Relaxed structures from a DFT study of these cases:
- (cyclopentadienyl)tris(dimethylamido)hafnium adsorbed on a full inhibitor layer of methanesulfonic acid (bound by MeSO3H + OH* → CH3SO3* + H2O; 4.2 per nm²) on amorphous HfO2 with 6.7 OH per nm²
- the reaction [CH3O3S]* + HfCp(NMe2)3 → NMe2* + [CH3O3S]Hf(C5H5)(NMe2)2* (HfCp(NMe2)3 = (cyclopentadienyl)tris(dimethylamido)hafnium) at a full inhibitor layer of methanesulfonic acid (bound by MeSO3H + OH* → CH3SO3* + H2O; 4.2 per nm²) on amorphous HfO2 with 6.7 OH per nm²
- the reaction O-H* + HfCp(NMe2)3 → O-Hf(C5H5)(NMe2)2* + HNMe2 (HfCp(NMe2)3 = (cyclopentadienyl)tris(dimethylamido)hafnium) at a full inhibitor layer of methanesulfonic acid (bound by MeSO3H + OH* → CH3SO3* + H2O; 4.2 per nm²) on amorphous HfO2 with 6.7 OH per nm²
- (cyclopentadienyl)tris(dimethylamido)hafnium adsorbed on a full inhibitor layer of methanesulfonic acid (bound by MeSO3H + OH* → CH3SO3* + H2O; 4.2 per nm²), less one molecule per cell, on amorphous HfO2 with 6.7 OH per nm²
- the reaction O-H* + HfCp(NMe2)3 → O-Hf(C5H5)(NMe2)2* + HNMe2 (HfCp(NMe2)3 = (cyclopentadienyl)tris(dimethylamido)hafnium) at a full inhibitor layer of methanesulfonic acid (bound by MeSO3H + OH* → CH3SO3* + H2O; 4.2 per nm²), less one molecule per cell, on amorphous HfO2 with 6.7 OH per nm²
- the reaction [CH3O3S]* + HfCp(NMe2)3 → NMe2* + [CH3O3S]Hf(C5H5)(NMe2)2* (HfCp(NMe2)3 = (cyclopentadienyl)tris(dimethylamido)hafnium) at a full inhibitor layer of methanesulfonic acid (bound by MeSO3H + OH* → CH3SO3* + H2O; 4.2 per nm²), less one molecule per cell, on amorphous HfO2 with 6.7 OH per nm²

They can include metastable forms and reference structures, such as a clean host or a free molecule. Learned potentials proposed many of the starting structures, and made any amorphous part.

A slab (C15H45Hf29N3O71S4), relaxed in r2SCAN+rVV10 with the first 49 atoms held:
167
Lattice="11.0452 0 0 -0.3012 10.8186 0 0 0 32.5" pbc="T T F"
H 3.936 6.808 6
O 4.147 7.473 6.655
H 0.503 1.544 7.021
H 2.618 3.776 7.005
O 1.034 0.885 7.479
O 1.971 3.436 7.627
H 6.892 8.544 7.691
O 1.544 9.102 7.869
O 9.528 8.735 8.066
Hf 3.057 7.979 8.209
H 4.377 10.627 8.22
O 2.018 6.307 8.3
O 4.565 9.685 8.312
O 6.901 8.257 8.61
Hf -0.088 9.996 8.559
O 10.165 4.413 8.75
Hf 2.333 1.742 8.914
O 4.261 1.958 8.916
Hf 1.026 4.792 8.981
H 6.879 6.044 8.958
O 9.872 0.572 9.287
O 6.962 5.309 9.578
O 7.571 2.533 9.751
Hf 8.725 8.243 9.782
O 1.72 0.124 9.932
Hf 5.617 9.168 10.042
O 1.548 3.061 10.13
Hf 8.717 4.309 10.109
O 3.958 7.954 10.117
Hf 5.618 2.347 10.356
O 9.403 6.454 10.389
O 10.53 9.066 10.431
O 5.564 0.263 10.567
Hf 8.797 1.012 10.78
O 7.66 9.826 10.836
O 0.983 5.385 10.872
O 5.046 4.194 10.951
O 6.887 7.56 10.973
O 9.74 2.813 11.216
Hf 6.206 5.764 11.69
O 1.466 8.172 11.661
Hf 0.733 10.249 11.7
Hf -0.152 6.857 11.828
Hf 0.517 3.438 11.92
O 7.726 4.499 11.956
O 4.279 2.079 12.061
O 6.846 1.814 12.203
Hf 3.387 7.977 12.179
O 5.192 9.052 12.168
O 9.996 0.177 12.22
O 1.029 1.489 12.355
O 4.162 6.128 12.362
O 2.825 10.172 12.565
Hf 5.196 0.321 12.68
O 10.33 5.041 12.651
Hf 4.027 3.953 12.774
O 9.363 8.103 12.758
Hf 7.352 8.733 12.781
O 2.071 4.034 13.214
O 6.726 6.903 13.45
Hf 7.477 3.202 13.555
O 5.792 4.381 13.583
O 0.428 9.888 13.676
O 6.666 10.481 13.65
Hf 10.761 1.041 13.951
O 0.355 6.903 13.962
O 8.84 1.749 14.161
O -0.042 3.114 14.19
O 2.908 8.071 14.221
O 4.347 0.309 14.603
O 8.305 4.839 14.612
Hf 2.259 10.045 14.621
O 3.864 3.087 14.75
Hf 10.343 5.138 14.662
Hf 10.106 8.586 14.703
O 7.915 8.673 14.873
O 1.673 1.103 15.047
O 6.546 2.063 15.044
Hf 1.846 3.165 15.144
H 5.747 4.953 15.19
Hf 7.925 0.311 15.297
Hf 7.509 6.611 15.27
O 9.592 10.525 15.278
Hf 1.847 6.991 15.618
O 1.113 5.041 15.666
O 9.519 6.821 15.681
O 0.832 8.736 15.84
Hf 4.835 1.751 15.958
O 5.97 5.425 16.048
O 3.501 6.34 16.447
O 3.199 9.504 16.628
O 6.309 0.238 16.659
O 9.678 4.142 16.738
O 0.297 2.383 16.875
O 8.941 1.815 16.974
O 3.019 3.287 17.016
H 5.792 10.272 17.171
S 9.984 2.81 17.262
H 6.525 3.241 17.256
O 7.135 7.478 17.309
O 5.577 3.122 17.382
Hf 4.4 4.941 17.436
H 1.186 0.086 17.632
O 8.174 9.693 17.587
O 3.769 0.841 17.675
H 2.49 3.047 17.786
O 1.224 6.977 17.826
H 9.932 7.556 17.94
S 3.11 10.236 17.9
H 7.218 5.028 18.243
S 7.803 8.439 18.192
H 1.023 9.275 18.338
C 1.409 10.292 18.369
H 7.716 0.907 18.816
O 2.601 5.19 18.806
C 9.27 7.692 18.796
O 3.908 9.636 18.945
C 10.03 2.935 19.011
S 1.527 6.184 19.032
C 6.781 5.046 19.244
N 5.358 5.328 19.231
H 9.047 6.725 19.236
H 10.746 3.71 19.276
H 10.33 1.958 19.383
H 9.036 3.189 19.372
O 6.893 8.637 19.376
H 1.357 10.738 19.363
H 9.706 8.371 19.529
H 5.203 1.207 19.644
O 0.354 5.601 19.637
H 6.988 4.076 19.73
C 7.403 1.001 19.846
H 7.327 5.813 19.812
H 3.093 7.769 19.838
C 2.162 7.338 20.203
C 6.066 1.158 20.291
H 1.408 8.113 20.33
C 4.92 5.528 20.592
H 3.851 5.356 20.691
H 9.307 0.842 20.988
C 8.236 0.978 20.987
H 5.138 6.544 20.963
H 2.311 6.808 21.142
Hf 6.525 9.757 21.111
H 3.468 10.338 21.222
H 5.427 4.819 21.269
H 7.208 7.181 21.566
H 8.974 7.164 21.635
C 6.077 1.234 21.702
C 7.418 1.109 22.137
C 8.073 7.564 22.121
H 2.796 8.98 22.125
C 3.589 9.739 22.124
N 8.089 9.021 22.158
N 4.898 9.114 22.174
H 5.215 1.352 22.341
H 10.177 9.138 22.42
C 9.243 9.484 22.89
H 9.271 10.57 22.942
H 3.418 10.378 23.006
H 8.022 7.137 23.132
H 7.751 1.115 23.165
H 4.234 7.393 23.204
C 4.952 8.219 23.316
H 5.941 7.785 23.443
H 9.241 9.095 23.918
H 4.697 8.749 24.248

A slab (C4H22Hf28O71S4), relaxed in r2SCAN+rVV10 with the first 49 atoms held:
129
Lattice="11.0452 0 0 -0.3012 10.8186 0 0 0 30" pbc="T T F"
H 3.936 6.808 6
O 4.147 7.473 6.655
H 0.503 1.544 7.021
H 2.618 3.776 7.005
O 1.034 0.885 7.479
O 1.971 3.436 7.627
H 6.892 8.544 7.691
O 1.544 9.102 7.87
O 9.528 8.735 8.066
Hf 3.057 7.979 8.209
H 4.377 10.627 8.22
O 2.018 6.307 8.3
O 4.565 9.685 8.312
O 6.901 8.257 8.61
Hf -0.088 9.996 8.559
O 10.165 4.413 8.75
Hf 2.333 1.742 8.914
O 4.261 1.958 8.916
Hf 1.026 4.792 8.981
H 6.879 6.044 8.958
O 9.872 0.572 9.287
O 6.962 5.309 9.578
O 7.571 2.533 9.751
Hf 8.725 8.243 9.782
O 1.72 0.124 9.932
Hf 5.617 9.168 10.042
O 1.548 3.061 10.13
Hf 8.717 4.309 10.109
O 3.958 7.954 10.117
Hf 5.618 2.347 10.356
O 9.403 6.454 10.389
O 10.53 9.066 10.431
O 5.564 0.263 10.567
Hf 8.797 1.012 10.78
O 7.66 9.826 10.836
O 0.983 5.385 10.872
O 5.046 4.194 10.951
O 6.887 7.56 10.973
O 9.74 2.813 11.216
Hf 6.206 5.764 11.69
O 1.466 8.172 11.661
Hf 0.733 10.249 11.7
Hf -0.152 6.857 11.828
Hf 0.517 3.438 11.92
O 7.726 4.499 11.956
O 4.279 2.079 12.061
O 6.846 1.814 12.203
Hf 3.387 7.977 12.179
O 5.192 9.052 12.168
O 9.988 0.168 12.213
O 1.015 1.486 12.333
O 4.152 6.104 12.353
O 10.33 5.034 12.621
O 2.833 10.182 12.553
Hf 5.198 0.311 12.68
Hf 4.027 3.967 12.767
O 9.363 8.088 12.753
Hf 7.343 8.737 12.777
O 2.109 3.934 13.314
O 6.693 6.907 13.45
Hf 7.507 3.142 13.567
O 5.769 4.285 13.61
O 0.43 9.881 13.669
O 6.64 10.47 13.673
Hf 10.753 1.042 13.936
O 0.358 6.876 13.932
O 8.836 1.696 14.187
O -0.079 3.118 14.167
O 2.866 8.116 14.189
O 4.316 0.364 14.586
O 8.263 4.837 14.555
Hf 10.267 5.108 14.631
Hf 2.241 10.053 14.63
Hf 10.097 8.591 14.707
O 7.92 8.699 14.833
O 1.635 1.122 15.044
H 5.904 4.87 15.008
O 6.58 2.006 15.068
O 3.877 3.194 15.223
Hf 1.742 3.149 15.276
Hf 7.505 6.632 15.28
O 9.642 10.52 15.267
Hf 7.967 0.193 15.371
Hf 1.762 6.944 15.498
O 9.504 6.809 15.645
O 0.923 5.04 15.738
O 3.474 5.986 15.682
O 0.804 8.7 15.831
O 6.051 5.295 15.936
Hf 4.975 1.565 16.05
O 3.109 9.597 16.624
O 6.324 0.084 16.719
O 9.461 4.048 16.707
O 0.08 2.293 16.804
Hf 4.258 4.661 16.783
O 8.748 1.712 16.997
S 9.786 2.726 17.238
O 2.557 3.474 17.23
O 7.084 7.444 17.219
O 8.361 9.551 17.3
H 1.034 0.191 17.444
H 6.467 3.239 17.392
O 5.522 3.077 17.502
H 5.993 10.385 17.538
O 3.699 0.91 17.678
O 1.808 7.025 17.788
H 1.954 3.725 17.944
S 2.942 10.327 17.906
S 7.664 8.529 18.084
C 1.221 10.454 18.245
H 9.635 7.27 18.29
H 0.827 9.441 18.289
O 3.675 5.65 18.563
S 2.289 6.152 18.873
C 9.847 2.881 18.991
C 8.926 7.698 19
O 6.665 9.05 18.98
O 3.605 9.695 19.006
H 1.432 0.158 19.196
H 10.6 3.628 19.238
O 1.387 5.074 19.208
H 8.861 3.188 19.335
H 10.1 1.906 19.403
H 8.454 6.919 19.597
H 9.407 8.434 19.642
H 3.211 7.947 20.056
C 2.51 7.15 20.294
H 1.535 7.556 20.557
H 2.876 6.497 21.083
